Relaxed structures: I4/mcm Zr2Si(101) on I4/mmm Y2BiO2(103)

5 cells of Zr2Si(101) on 4 of Y2BiO2(103), with [1-3-1] along [33-1]; the film is strained by −0.1% and −2.5% in the plane and +0.9% along its normal. The learned potential PET-MAD placed the film on the substrate, for up to three pairs of terminations. DFT then relaxed up to 6 Å on each side of the interface, with the rest of the substrate held and the rest of the film rigid, and the same atoms of each slab alone.

The interface (16 Bi, 32 O, 30 Si, 32 Y and 60 Zr atoms), relaxed in r2SCAN+rVV10:
170
Lattice="-5.7828 8.8509 0 -9.6379 -8.8509 0 0 0 36" pbc="T T F"
O -9.638 -5.176 6.538
O -5.783 -5.176 6.538
O -7.711 3.675 6.538
O -3.855 3.675 6.538
Y -11.568 -4.354 7.229
Y -7.713 -4.354 7.229
Y -9.641 4.497 7.229
Y -5.785 4.497 7.229
Bi -13.508 -1.411 7.347
Bi -9.653 -1.411 7.347
Bi -5.798 -1.411 7.347
Bi -1.943 -1.411 7.347
Y -9.64 -7.217 7.408
Y -11.568 1.634 7.408
Y -7.713 1.634 7.408
Y -3.857 1.634 7.408
O -7.712 -6.386 8.047
O -9.64 2.465 8.047
O -5.785 2.465 8.047
O -1.929 2.465 8.047
O -9.639 -7.567 9.548
O -11.567 1.283 9.548
O -7.712 1.283 9.548
O -3.856 1.283 9.548
Bi -9.637 -3.82 10.235
Bi -5.782 -3.82 10.235
Y -11.568 -0.839 10.245
Y -7.713 -0.839 10.245
Y -3.858 -0.839 10.245
Bi -7.71 5.031 10.235
Bi -3.854 5.031 10.235
Y -5.785 8.012 10.245
Y -7.713 -6.745 10.284
Y -9.641 2.106 10.284
Y -5.786 2.106 10.284
Y -1.93 2.106 10.284
O -13.495 0.008 10.969
O -9.64 0.008 10.969
O -5.785 0.008 10.969
O -1.929 0.008 10.969
O -11.582 -1.354 12.433
O -3.838 -1.335 12.423
O -5.777 7.57 12.433
O -7.73 -1.321 12.464
Y -5.772 5.438 12.916
Bi -11.523 2.553 12.991
Y -11.57 -3.484 13.088
Y -7.728 -3.461 13.138
Y -3.83 -3.448 13.066
Y -13.485 -0.479 13.132
Y -9.673 -0.538 13.144
Y -5.771 -0.524 13.132
Y -1.931 -0.468 13.12
Bi -9.725 -6.509 13.212
Bi -4.074 2.472 13.252
Bi -7.328 2.44 13.443
O -13.589 -2.659 13.906
O -9.652 -2.645 13.926
O -5.788 -2.635 13.864
O -7.594 6.233 13.885
O -11.575 -4.116 15.246
O -9.6 4.847 15.221
O -7.675 -3.957 15.416
Y -9.703 2.63 15.665
Y -2.043 2.567 15.848
Y -7.556 -6.094 15.979
Y -9.686 -3.374 16.038
Y -13.323 -3.133 16.043
Y -5.735 -3.025 16.016
Bi -3.805 -0.267 15.983
Bi -11.804 -0.158 16.002
Y -7.871 5.857 16.001
Bi -7.696 -0.028 16.345
O -5.83 5.119 16.381
O -9.676 -5.586 16.625
Y -5.814 2.924 16.629
O -11.37 3.617 16.663
O -3.728 3.52 16.922
Bi -6.102 8.51 17.258
O -8.535 3.274 17.467
Zr -10.231 -0.956 18.438
Zr -9.769 -6.393 18.532
Zr -5.232 0.331 18.506
Zr -10.573 3.879 18.58
Zr -5.657 5.872 18.554
Si -12.456 -2.718 18.902
Si -7.521 -1.171 18.859
Si -2.443 0.884 18.892
Si -7.851 4.35 18.872
Si -7.143 -6.35 19.042
Zr -13.318 -0.158 19.03
Zr -8.273 1.577 19.012
Zr -3.357 3.409 19.037
Zr -2.938 -1.914 19.136
Zr -8.041 -3.759 19.404
Zr -10.597 -3.978 20.547
Zr -5.603 -2.268 20.48
Zr -0.586 -0.418 20.537
Zr -10.932 1.337 20.54
Zr -5.957 3.096 20.451
Si -11.59 -1.363 20.85
Si -6.556 0.376 20.9
Si -1.58 2.157 20.894
Si -6.949 5.709 20.932
Si -6.186 -4.974 20.981
Zr -8.84 -1.22 21.286
Zr -3.807 0.525 21.267
Zr -9.183 4.064 21.3
Zr -4.191 5.842 21.294
Zr -8.464 -6.553 21.395
Zr -8.022 -3.702 22.618
Zr -3.015 -1.931 22.598
Zr -13.418 -0.166 22.603
Zr -8.394 1.61 22.605
Zr -3.404 3.388 22.598
Si -10.294 -5.283 23.019
Si -5.265 -3.543 22.987
Si -10.663 0.012 22.989
Si -5.652 1.764 22.952
Si -6.043 7.093 22.986
Zr -11.242 -2.702 23.355
Zr -6.224 -0.946 23.357
Zr -1.22 0.831 23.36
Zr -11.617 2.588 23.398
Zr -6.603 4.357 23.357
Zr -8.407 -6.511 24.685
Zr -8.792 -1.201 24.685
Zr -3.781 0.569 24.685
Zr -9.178 4.11 24.685
Zr -4.166 5.88 24.685
Si -9.362 -3.912 25.068
Si -4.35 -2.142 25.068
Si -14.759 -0.372 25.068
Si -9.748 1.398 25.068
Si -4.736 3.168 25.068
Zr -11.622 -5.521 25.448
Zr -6.61 -3.751 25.448
Zr -12.007 -0.211 25.448
Zr -6.995 1.56 25.448
Zr -7.381 6.87 25.448
Zr -11.207 -2.687 26.78
Zr -6.196 -0.917 26.78
Zr -1.184 0.854 26.78
Zr -11.593 2.624 26.78
Zr -6.581 4.394 26.78
Si -8.457 -2.538 27.133
Si -3.445 -0.767 27.133
Si -13.854 1.003 27.133
Si -8.843 2.773 27.133
Si -3.831 4.543 27.133
Zr -9.042 -5.253 27.549
Zr -4.031 -3.483 27.549
Zr -9.428 0.058 27.549
Zr -4.416 1.828 27.549
Zr -4.802 7.138 27.549
Zr -11.68 -5.563 28.786
Zr -6.668 -3.793 28.786
Zr -12.065 -0.253 28.786
Zr -7.053 1.518 28.786
Zr -7.439 6.828 28.786
Si -7.157 -6.506 29.266
Si -12.555 -2.966 29.266
Si -7.543 -1.195 29.266
Si -2.531 0.575 29.266
Si -7.928 4.115 29.266
Zr -9.436 -8.061 29.478
Zr -9.822 -2.75 29.478
Zr -4.81 -0.98 29.478
Zr -10.207 2.56 29.478
Zr -5.196 4.33 29.478

The strained slab of I4/mcm Zr2Si(101) alone (30 Si and 60 Zr atoms), relaxed in r2SCAN+rVV10:
90
Lattice="-5.7828 8.8509 0 -9.6379 -8.8509 0 0 0 24" pbc="T T F"
Zr -9.85 -6.456 6.552
Zr -10.235 -1.148 6.552
Zr -5.223 0.622 6.553
Zr -10.62 4.162 6.552
Zr -5.609 5.934 6.553
Si -7.098 -6.282 6.778
Si -12.495 -2.742 6.777
Si -7.484 -0.972 6.777
Si -2.471 0.799 6.777
Si -7.868 4.339 6.778
Zr -7.992 -3.68 7.25
Zr -2.98 -1.91 7.25
Zr -13.389 -0.14 7.25
Zr -8.377 1.63 7.249
Zr -3.366 3.4 7.25
Zr -10.611 -3.989 8.472
Zr -5.6 -2.219 8.472
Zr -0.588 -0.449 8.472
Zr -10.997 1.321 8.472
Zr -5.985 3.091 8.472
Si -6.204 -4.937 8.897
Si -11.602 -1.397 8.897
Si -6.59 0.374 8.897
Si -1.578 2.144 8.897
Si -6.975 5.684 8.897
Zr -8.467 -6.553 9.252
Zr -8.852 -1.243 9.252
Zr -3.841 0.527 9.252
Zr -9.238 4.068 9.252
Zr -4.226 5.838 9.252
Zr -8.033 -3.7 10.579
Zr -3.021 -1.93 10.579
Zr -13.43 -0.16 10.579
Zr -8.418 1.61 10.579
Zr -3.407 3.38 10.579
Si -10.297 -5.312 10.956
Si -5.285 -3.542 10.956
Si -10.683 -0.002 10.956
Si -5.671 1.769 10.956
Si -6.057 7.079 10.956
Zr -11.248 -2.714 11.349
Zr -6.236 -0.943 11.349
Zr -1.224 0.827 11.349
Zr -11.633 2.597 11.35
Zr -6.621 4.367 11.349
Zr -8.417 -6.521 12.66
Zr -8.802 -1.21 12.66
Zr -3.79 0.56 12.66
Zr -9.188 4.101 12.66
Zr -4.176 5.871 12.66
Si -9.372 -3.922 13.042
Si -4.36 -2.151 13.042
Si -14.769 -0.381 13.042
Si -9.757 1.389 13.042
Si -4.745 3.159 13.042
Zr -11.631 -5.53 13.422
Zr -6.62 -3.76 13.422
Zr -12.017 -0.22 13.422
Zr -7.005 1.55 13.422
Zr -7.391 6.861 13.422
Zr -11.217 -2.696 14.754
Zr -6.205 -0.926 14.754
Zr -1.194 0.845 14.754
Zr -11.603 2.615 14.754
Zr -6.591 4.385 14.754
Si -8.467 -2.547 15.107
Si -3.455 -0.777 15.107
Si -13.864 0.994 15.107
Si -8.852 2.764 15.107
Si -3.841 4.534 15.107
Zr -9.052 -5.262 15.524
Zr -4.04 -3.492 15.524
Zr -9.438 0.048 15.524
Zr -4.426 1.819 15.524
Zr -4.811 7.129 15.524
Zr -11.689 -5.572 16.761
Zr -6.677 -3.802 16.761
Zr -12.075 -0.262 16.761
Zr -7.063 1.508 16.761
Zr -7.449 6.819 16.761
Si -7.167 -6.515 17.24
Si -12.564 -2.975 17.24
Si -7.552 -1.204 17.24
Si -2.541 0.566 17.24
Si -7.938 4.106 17.24
Zr -9.446 -8.07 17.453
Zr -9.832 -2.76 17.453
Zr -4.82 -0.99 17.453
Zr -10.217 2.551 17.453
Zr -5.205 4.321 17.453
